Relaxed structures: P63/mmc Ta2GaC(0001) on P4/nmm Ba2OTe(001)

15 cells of Ta2GaC(0001) on 5 of Ba2OTe(001), with [25-70] along [120]; the film is strained by +3.0% and −0.9% in the plane and −0.9% along its normal. The learned potential PET-MAD placed the film on the substrate, for up to three pairs of terminations. DFT then relaxed up to 6 Å on each side of the interface, with the rest of the substrate held and the rest of the film rigid, and the same atoms of each slab alone.

The interface (40 Ba, 30 C, 30 Ga, 20 O, 60 Ta and 20 Te atoms), relaxed in r2SCAN+rVV10:
200
Lattice="5.0417 10.0835 0 -10.0835 5.0417 0 0 0 44.8" pbc="T T F"
Ba -5.038 2.524 7.015
Ba 0.003 2.524 7.015
Ba -5.038 7.565 7.015
Ba 0.003 7.565 7.015
Ba -5.038 12.607 7.015
Te -7.561 5.045 7.337
Te -2.519 5.045 7.337
Te 2.523 5.045 7.337
Te -2.519 10.087 7.337
Te 2.523 10.087 7.337
O -5.037 2.526 9.395
O 0.005 2.526 9.395
O -5.037 7.567 9.395
O 0.005 7.567 9.395
O -5.037 12.609 9.395
Ba -2.528 2.521 10.297
Ba -5.048 5.042 10.301
Ba -0.006 5.042 10.301
Ba -7.57 7.563 10.297
Ba -2.528 7.563 10.297
Ba 2.514 7.563 10.297
Ba -5.048 10.083 10.301
Ba -0.006 10.083 10.301
Ba 5.036 10.083 10.301
Ba -2.528 12.605 10.297
O -7.563 5.042 11.178
O -2.521 5.042 11.178
O 2.521 5.042 11.178
O -2.521 10.084 11.178
O 2.521 10.084 11.178
Te -5.042 2.521 13.262
Te 0 2.521 13.262
Te -5.042 7.563 13.262
Te 0 7.563 13.262
Te -5.042 12.604 13.262
Ba -7.563 5.042 13.616
Ba -2.521 5.042 13.616
Ba 2.521 5.042 13.616
Ba -2.521 10.084 13.616
Ba 2.521 10.084 13.616
Ba -5.042 2.521 16.931
Ba 0 2.521 16.931
Ba -5.042 7.563 16.931
Ba 0 7.563 16.931
Ba -5.042 12.604 16.931
Te -7.563 5.042 17.285
Te -2.521 5.042 17.285
Te 2.521 5.042 17.285
Te -2.521 10.084 17.285
Te 2.521 10.084 17.285
O -5.042 2.521 19.369
O 0 2.521 19.369
O -5.042 7.563 19.369
O 0 7.563 19.369
O -5.042 12.604 19.369
Ba -0.018 5.02 20.194
Ba -7.513 7.537 20.215
Ba 2.519 7.506 20.194
Ba -0.032 10.098 20.215
Ba 5.03 10.078 20.163
Ba -2.578 2.493 20.285
Ba -5.035 5.029 20.292
Ba -2.568 7.528 20.274
Ba -5.025 10.038 20.299
Ba -2.483 12.595 20.281
O 2.547 9.972 21.041
O -7.672 5.049 21.104
O -2.42 4.99 21.148
O 2.451 5.04 21.149
O -2.524 10.046 21.131
Te -4.94 7.564 22.99
Te -0.073 12.52 23.034
Ba 2.377 10.077 23.547
Ba -7.324 5.027 23.623
Ba -7.557 9.683 23.641
Ba -2.78 4.949 23.68
Ba -2.46 10.04 23.689
Te -5.079 12.569 24.326
Te -0.388 2.408 24.367
Te 0.233 7.527 24.401
Ta -0.334 12.486 26.623
Ta -2.328 1.741 26.725
Ta -9.363 6.097 26.732
Ta 1.697 6.404 26.749
Ta -1.394 7.093 26.74
Ta -4.376 7.779 26.696
Ta 3.721 8.765 26.73
Ta 0.659 9.449 26.712
Ta -5.379 10.786 26.707
Ta -3.35 13.143 26.705
Ta -0.335 4.076 26.754
Ta -3.367 4.77 26.823
Ta -6.375 5.432 26.824
Ta -7.367 8.457 26.834
Ta -2.358 10.142 26.82
C 0.982 2.826 27.944
C -2.01 3.494 27.948
C -5.057 4.149 27.938
C -0.01 5.88 27.921
C 2 8.216 27.898
C -1.011 8.873 27.926
C -4.059 9.557 27.943
C 4.038 10.57 27.902
C 1.001 11.247 27.876
C -2.013 11.941 27.919
C -5.047 12.579 27.908
C -8.078 4.834 27.958
C -3.062 6.564 27.967
C -6.043 7.219 27.97
C -7.061 10.255 27.968
Ta -3.73 2.924 29.146
Ta 2.323 10.004 29.131
Ta -0.682 10.688 29.148
Ta -0.695 2.256 29.171
Ta -6.735 3.6 29.164
Ta 1.314 4.633 29.169
Ta -1.702 5.299 29.166
Ta -4.735 5.976 29.188
Ta -7.763 6.634 29.184
Ta 3.334 6.988 29.158
Ta 0.317 7.659 29.16
Ta -2.716 8.327 29.163
Ta -5.733 9.007 29.179
Ta -3.727 11.364 29.156
Ta -4.73 14.374 29.151
Ga -2.405 1.702 31.299
Ga -0.389 4.055 31.299
Ga -3.414 4.728 31.299
Ga -6.439 5.4 31.299
Ga -9.464 6.072 31.299
Ga 1.628 6.408 31.299
Ga -1.397 7.08 31.299
Ga -4.422 7.753 31.299
Ga -7.447 8.425 31.299
Ga 3.645 8.761 31.299
Ga 0.62 9.433 31.299
Ga -2.405 10.105 31.299
Ga -5.431 10.778 31.299
Ga -0.389 12.458 31.299
Ga -3.414 13.13 31.299
Ta -0.681 2.284 33.433
Ta -3.706 2.956 33.433
Ta -6.731 3.628 33.433
Ta 1.336 4.636 33.433
Ta -1.689 5.309 33.433
Ta -4.714 5.981 33.433
Ta -7.739 6.653 33.433
Ta 3.353 6.989 33.433
Ta 0.328 7.662 33.433
Ta -2.697 8.334 33.433
Ta -5.722 9.006 33.433
Ta 2.344 10.014 33.433
Ta -0.681 10.687 33.433
Ta -3.706 11.359 33.433
Ta -4.714 14.384 33.433
C 1.009 2.844 34.672
C -2.016 3.517 34.672
C -5.041 4.189 34.672
C -8.066 4.861 34.672
C 0 5.87 34.672
C -3.025 6.542 34.672
C -6.05 7.214 34.672
C 2.017 8.222 34.672
C -1.008 8.895 34.672
C -4.033 9.567 34.672
C -7.058 10.239 34.672
C 4.034 10.575 34.672
C 1.009 11.247 34.672
C -2.016 11.92 34.672
C -5.041 12.592 34.672
Ta -2.343 1.729 35.895
Ta -0.326 4.082 35.895
Ta -3.351 4.754 35.895
Ta -6.376 5.426 35.895
Ta -9.401 6.098 35.895
Ta 1.691 6.435 35.895
Ta -1.335 7.107 35.895
Ta -4.36 7.779 35.895
Ta -7.385 8.451 35.895
Ta 3.707 8.787 35.895
Ta 0.682 9.46 35.895
Ta -2.343 10.132 35.895
Ta -5.368 10.804 35.895
Ta -0.326 12.485 35.895
Ta -3.351 13.157 35.895
Ga -0.655 2.289 38.003
Ga -3.68 2.961 38.003
Ga -6.705 3.634 38.003
Ga 1.362 4.642 38.003
Ga -1.663 5.314 38.003
Ga -4.688 5.986 38.003
Ga -7.713 6.659 38.003
Ga 3.378 6.995 38.003
Ga 0.353 7.667 38.003
Ga -2.672 8.339 38.003
Ga -5.697 9.011 38.003
Ga 2.37 10.02 38.003
Ga -0.655 10.692 38.003
Ga -3.68 11.364 38.003
Ga -4.688 14.389 38.003

The strained slab of P63/mmc Ta2GaC(0001) alone (30 C, 30 Ga and 60 Ta atoms), relaxed in r2SCAN+rVV10:
120
Lattice="5.0417 10.0835 0 -10.0835 5.0417 0 0 0 25.6" pbc="T T F"
Ta -2.355 1.673 7.214
Ta -0.338 4.026 7.214
Ta -3.364 4.698 7.214
Ta -6.388 5.37 7.214
Ta -9.414 6.043 7.214
Ta 1.678 6.379 7.214
Ta -1.347 7.051 7.214
Ta -4.372 7.723 7.214
Ta -7.397 8.396 7.214
Ta 3.695 8.732 7.214
Ta 0.67 9.404 7.214
Ta -2.355 10.076 7.214
Ta -5.38 10.748 7.214
Ta -0.338 12.429 7.214
Ta -3.364 13.101 7.214
C 0.987 2.787 8.364
C -2.038 3.46 8.364
C -5.063 4.132 8.364
C -8.088 4.804 8.364
C -0.021 5.812 8.364
C -3.046 6.484 8.364
C -6.071 7.157 8.364
C 1.995 8.165 8.364
C -1.03 8.837 8.364
C -4.055 9.51 8.364
C -7.08 10.182 8.364
C 4.012 10.518 8.364
C 0.987 11.19 8.364
C -2.038 11.863 8.364
C -5.063 12.535 8.364
Ta -0.71 2.222 9.598
Ta -3.735 2.894 9.598
Ta -6.76 3.566 9.598
Ta 1.307 4.574 9.598
Ta -1.718 5.247 9.598
Ta -4.743 5.919 9.598
Ta -7.769 6.591 9.598
Ta 3.323 6.927 9.598
Ta 0.298 7.599 9.598
Ta -2.727 8.272 9.598
Ta -5.752 8.944 9.598
Ta 2.315 9.952 9.598
Ta -0.71 10.624 9.598
Ta -3.735 11.297 9.598
Ta -4.743 14.322 9.598
Ga -2.413 1.652 11.74
Ga -0.396 4.005 11.74
Ga -3.421 4.677 11.74
Ga -6.446 5.349 11.74
Ga -9.471 6.021 11.74
Ga 1.621 6.358 11.74
Ga -1.404 7.03 11.74
Ga -4.429 7.702 11.74
Ga -7.455 8.374 11.74
Ga 3.637 8.71 11.74
Ga 0.612 9.383 11.74
Ga -2.413 10.055 11.74
Ga -5.438 10.727 11.74
Ga -0.396 12.408 11.74
Ga -3.421 13.08 11.74
Ta -0.688 2.233 13.874
Ta -3.713 2.905 13.874
Ta -6.738 3.578 13.874
Ta 1.329 4.586 13.874
Ta -1.696 5.258 13.874
Ta -4.721 5.93 13.874
Ta -7.746 6.603 13.874
Ta 3.345 6.939 13.874
Ta 0.321 7.611 13.874
Ta -2.705 8.283 13.874
Ta -5.73 8.956 13.874
Ta 2.337 9.964 13.874
Ta -0.688 10.636 13.874
Ta -3.713 11.308 13.874
Ta -4.721 14.333 13.874
C 1.001 2.794 15.113
C -2.024 3.466 15.113
C -5.049 4.138 15.113
C -8.074 4.811 15.113
C -0.007 5.819 15.113
C -3.032 6.491 15.113
C -6.057 7.163 15.113
C 2.01 8.172 15.113
C -1.015 8.844 15.113
C -4.04 9.516 15.113
C -7.065 10.189 15.113
C 4.027 10.525 15.113
C 1.002 11.197 15.113
C -2.024 11.869 15.113
C -5.049 12.541 15.113
Ta -2.35 1.678 16.335
Ta -0.334 4.031 16.335
Ta -3.359 4.703 16.335
Ta -6.384 5.376 16.335
Ta -9.409 6.048 16.335
Ta 1.683 6.384 16.335
Ta -1.342 7.056 16.335
Ta -4.367 7.728 16.335
Ta -7.392 8.401 16.335
Ta 3.7 8.737 16.335
Ta 0.675 9.409 16.335
Ta -2.35 10.081 16.335
Ta -5.375 10.754 16.335
Ta -0.334 12.434 16.335
Ta -3.359 13.106 16.335
Ga -0.662 2.239 18.445
Ga -3.687 2.911 18.445
Ga -6.712 3.583 18.445
Ga 1.354 4.591 18.445
Ga -1.671 5.264 18.445
Ga -4.696 5.936 18.445
Ga -7.721 6.608 18.445
Ga 3.371 6.944 18.445
Ga 0.346 7.616 18.445
Ga -2.679 8.289 18.445
Ga -5.704 8.961 18.445
Ga 2.363 9.969 18.445
Ga -0.662 10.641 18.445
Ga -3.687 11.314 18.445
Ga -4.696 14.339 18.445

The interface (40 Ba, 30 C, 30 Ga, 20 O, 60 Ta and 20 Te atoms), relaxed in r2SCAN+rVV10:
200
Lattice="5.0417 10.0835 0 -10.0835 5.0417 0 0 0 44.8" pbc="T T F"
Ba -5.038 2.524 6.994
Ba 0.003 2.524 6.994
Ba -5.038 7.565 6.994
Ba 0.003 7.565 6.994
Ba -5.038 12.607 6.994
Te -7.561 5.045 7.315
Te -2.519 5.045 7.315
Te 2.523 5.045 7.315
Te -2.519 10.087 7.315
Te 2.523 10.087 7.315
O -5.037 2.526 9.374
O 0.005 2.526 9.374
O -5.037 7.567 9.374
O 0.005 7.567 9.374
O -5.037 12.609 9.374
Ba -2.528 2.521 10.275
Ba -5.048 5.042 10.28
Ba -0.006 5.042 10.28
Ba -7.57 7.563 10.275
Ba -2.528 7.563 10.275
Ba 2.514 7.563 10.275
Ba -5.048 10.083 10.28
Ba -0.006 10.083 10.28
Ba 5.036 10.083 10.28
Ba -2.528 12.605 10.275
O -7.563 5.042 11.156
O -2.521 5.042 11.156
O 2.521 5.042 11.156
O -2.521 10.084 11.156
O 2.521 10.084 11.156
Te -5.042 2.521 13.241
Te 0 2.521 13.241
Te -5.042 7.563 13.241
Te 0 7.563 13.241
Te -5.042 12.604 13.241
Ba -7.563 5.042 13.595
Ba -2.521 5.042 13.595
Ba 2.521 5.042 13.595
Ba -2.521 10.084 13.595
Ba 2.521 10.084 13.595
Ba -5.042 2.521 16.909
Ba 0 2.521 16.909
Ba -5.042 7.563 16.909
Ba 0 7.563 16.909
Ba -5.042 12.604 16.909
Te -7.563 5.042 17.263
Te -2.521 5.042 17.263
Te 2.521 5.042 17.263
Te -2.521 10.084 17.263
Te 2.521 10.084 17.263
O -5.042 2.521 19.348
O 0 2.521 19.348
O -5.042 7.563 19.348
O 0 7.563 19.348
O -5.042 12.604 19.348
Ba -2.512 2.538 20.194
Ba -5.032 5.062 20.182
Ba 2.512 7.545 20.23
Ba -7.58 7.604 20.221
Ba 0.004 10.072 20.209
Ba -2.526 12.617 20.244
Ba -5.025 15.104 20.229
Ba -0.049 5.082 20.266
Ba -2.508 7.63 20.298
Ba -5.038 10.115 20.331
O 2.549 10.086 21.051
O 2.504 5.03 21.153
O -7.504 5.103 21.182
O -2.584 5.126 21.181
O -2.523 10.152 21.209
Te -4.974 2.55 22.817
Te -0.04 2.489 22.928
Te -0.079 7.621 23.051
Te -5.044 12.592 23.19
Ba 2.487 10.036 23.508
Ba -7.525 5.038 23.632
Ba 2.405 5.155 23.63
Te -4.965 7.824 23.633
Ba -2.596 5.138 23.658
Ba -2.413 10.225 23.691
Ga -0.259 3.287 25.43
Ga 0.414 12.215 25.423
Ga -0.213 5.598 26.329
Ga -2.363 2.365 26.511
Ga -4.968 4.622 26.506
Ga -4.324 8.314 26.459
Ga 0.529 9.891 26.475
Ga -5.528 11.416 26.549
Ga -4.004 13.77 26.542
Ga -6.515 6.522 26.617
Ga 1.877 7.144 26.563
Ga -1.614 7.802 26.558
Ga -8.196 8.581 26.623
Ga 3.849 10.01 26.621
Ga -1.81 12.657 26.561
Ta -0.623 2.958 28.639
Ta -3.692 3.66 28.707
Ta -6.756 4.358 28.738
Ta 1.334 5.328 28.726
Ta -1.678 6.003 28.694
Ta -4.699 6.665 28.714
Ta 3.371 7.704 28.744
Ta 0.323 8.377 28.688
Ta -2.694 9.044 28.685
Ta -5.703 9.705 28.655
Ta 2.356 10.705 28.737
Ta -0.709 11.404 28.726
Ta -3.692 12.061 28.703
Ta -9.728 5.01 28.825
Ta -7.747 7.313 28.845
C -1.991 4.199 29.88
C -5.036 4.889 29.942
C -0.01 6.576 29.904
C -3.004 7.275 29.905
C -6.023 7.92 29.925
C 2.014 8.924 29.928
C -1.008 9.6 29.91
C -4.045 10.266 29.905
C -7.04 10.941 29.905
C 1.003 11.962 29.91
C -2.013 12.639 29.949
C -1.01 1.218 29.953
C 1.012 3.558 29.967
C -8.047 5.55 30.036
C -5.018 13.296 29.959
Ta -2.332 2.444 31.132
Ta -0.326 4.783 31.137
Ta -3.325 5.463 31.141
Ta 1.686 7.135 31.144
Ta -1.325 7.814 31.132
Ta -4.342 8.489 31.138
Ta 0.685 10.167 31.143
Ta -2.341 10.83 31.148
Ta -5.364 11.498 31.142
Ta 0.674 1.775 31.199
Ta -5.347 3.104 31.155
Ta -6.344 6.129 31.18
Ta -7.359 9.17 31.161
Ta 3.698 9.494 31.177
Ta -3.335 13.842 31.184
Ga -0.623 3.005 33.278
Ga -3.648 3.677 33.278
Ga -6.673 4.349 33.278
Ga -9.698 5.022 33.278
Ga 1.394 5.358 33.278
Ga -1.631 6.03 33.278
Ga -4.656 6.702 33.278
Ga -7.682 7.375 33.278
Ga 3.41 7.711 33.278
Ga 0.385 8.383 33.278
Ga -2.64 9.055 33.278
Ga -5.665 9.727 33.278
Ga 2.402 10.736 33.278
Ga -0.623 11.408 33.278
Ga -3.648 12.08 33.278
Ta 0.681 1.761 35.395
Ta -2.344 2.433 35.395
Ta -5.369 3.106 35.395
Ta -0.327 4.786 35.395
Ta -3.352 5.458 35.395
Ta -6.377 6.131 35.395
Ta 1.69 7.139 35.395
Ta -1.335 7.811 35.395
Ta -4.36 8.483 35.395
Ta -7.385 9.156 35.395
Ta 3.706 9.492 35.395
Ta 0.681 10.164 35.395
Ta -2.344 10.836 35.395
Ta -5.369 11.508 35.395
Ta -3.352 13.861 35.395
C -1.005 1.197 36.605
C 1.011 3.55 36.605
C -2.014 4.222 36.605
C -5.039 4.895 36.605
C -8.064 5.567 36.605
C 0.003 6.575 36.605
C -3.022 7.247 36.605
C -6.047 7.92 36.605
C 2.02 8.928 36.605
C -1.005 9.6 36.605
C -4.03 10.272 36.605
C -7.055 10.945 36.605
C 1.011 11.953 36.605
C -2.013 12.625 36.605
C -5.039 13.297 36.605
Ta -0.668 2.991 37.86
Ta -3.694 3.663 37.86
Ta -6.719 4.335 37.86
Ta -9.744 5.007 37.86
Ta 1.348 5.344 37.86
Ta -1.677 6.016 37.86
Ta -4.702 6.688 37.86
Ta -7.727 7.36 37.86
Ta 3.365 7.696 37.86
Ta 0.34 8.368 37.86
Ta -2.685 9.041 37.86
Ta -5.71 9.713 37.86
Ta 2.356 10.721 37.86
Ta -0.669 11.394 37.86
Ta -3.694 12.066 37.86

The strained slab of P63/mmc Ta2GaC(0001) alone (30 C, 30 Ga and 60 Ta atoms), relaxed in r2SCAN+rVV10:
120
Lattice="5.0417 10.0835 0 -10.0835 5.0417 0 0 0 25.6" pbc="T T F"
Ga 0.616 1.804 7.1
Ga -2.409 2.476 7.1
Ga -5.434 3.148 7.1
Ga -0.392 4.829 7.1
Ga -3.417 5.501 7.1
Ga -6.442 6.173 7.1
Ga 1.624 7.182 7.1
Ga -1.401 7.854 7.1
Ga -4.426 8.526 7.1
Ga -7.451 9.198 7.1
Ga 3.641 9.535 7.1
Ga 0.616 10.207 7.1
Ga -2.409 10.879 7.1
Ga -5.434 11.551 7.1
Ga -3.417 13.904 7.1
Ta -0.693 3.047 9.307
Ta -3.718 3.719 9.307
Ta -6.743 4.391 9.307
Ta -9.768 5.063 9.307
Ta 1.323 5.399 9.307
Ta -1.702 6.072 9.307
Ta -4.727 6.744 9.307
Ta -7.752 7.416 9.307
Ta 3.34 7.752 9.307
Ta 0.315 8.424 9.307
Ta -2.71 9.097 9.307
Ta -5.735 9.769 9.307
Ta 2.332 10.777 9.307
Ta -0.693 11.45 9.307
Ta -3.718 12.122 9.307
C -1.017 1.258 10.52
C 0.999 3.611 10.52
C -2.026 4.283 10.52
C -5.051 4.955 10.52
C -8.076 5.628 10.52
C -0.009 6.636 10.52
C -3.034 7.308 10.52
C -6.059 7.98 10.52
C 2.008 8.989 10.52
C -1.017 9.661 10.52
C -4.042 10.333 10.52
C -7.067 11.005 10.52
C 1 12.014 10.52
C -2.026 12.686 10.52
C -5.051 13.358 10.52
Ta 0.67 1.821 11.741
Ta -2.355 2.493 11.741
Ta -5.38 3.165 11.741
Ta -0.338 4.846 11.741
Ta -3.363 5.518 11.741
Ta -6.388 6.19 11.741
Ta 1.679 7.199 11.741
Ta -1.347 7.871 11.741
Ta -4.372 8.543 11.741
Ta -7.397 9.215 11.741
Ta 3.695 9.551 11.741
Ta 0.67 10.223 11.741
Ta -2.355 10.896 11.741
Ta -5.38 11.568 11.741
Ta -3.363 13.921 11.741
Ga -0.643 3.063 13.861
Ga -3.668 3.735 13.861
Ga -6.693 4.407 13.861
Ga -9.718 5.08 13.861
Ga 1.374 5.416 13.861
Ga -1.651 6.088 13.861
Ga -4.676 6.76 13.861
Ga -7.701 7.433 13.861
Ga 3.391 7.769 13.861
Ga 0.366 8.441 13.861
Ga -2.659 9.113 13.861
Ga -5.684 9.785 13.861
Ga 2.382 10.794 13.861
Ga -0.642 11.466 13.861
Ga -3.668 12.138 13.861
Ta 0.662 1.819 15.978
Ta -2.363 2.491 15.978
Ta -5.388 3.164 15.978
Ta -0.346 4.844 15.978
Ta -3.372 5.516 15.978
Ta -6.396 6.189 15.978
Ta 1.67 7.197 15.978
Ta -1.355 7.869 15.978
Ta -4.38 8.541 15.978
Ta -7.405 9.214 15.978
Ta 3.687 9.55 15.978
Ta 0.662 10.222 15.978
Ta -2.363 10.894 15.978
Ta -5.388 11.566 15.978
Ta -3.372 13.919 15.978
C -1.025 1.255 17.188
C 0.992 3.608 17.188
C -2.033 4.28 17.188
C -5.058 4.953 17.188
C -8.083 5.625 17.188
C -0.016 6.633 17.188
C -3.041 7.305 17.188
C -6.066 7.978 17.188
C 2 8.986 17.188
C -1.025 9.658 17.188
C -4.05 10.33 17.188
C -7.075 11.003 17.188
C 0.992 12.011 17.188
C -2.033 12.683 17.188
C -5.058 13.355 17.188
Ta -0.688 3.049 18.444
Ta -3.713 3.721 18.444
Ta -6.738 4.393 18.444
Ta -9.763 5.065 18.444
Ta 1.329 5.402 18.444
Ta -1.696 6.074 18.444
Ta -4.721 6.746 18.444
Ta -7.747 7.418 18.444
Ta 3.345 7.754 18.444
Ta 0.32 8.427 18.444
Ta -2.705 9.099 18.444
Ta -5.73 9.771 18.444
Ta 2.337 10.779 18.444
Ta -0.688 11.452 18.444
Ta -3.713 12.124 18.444
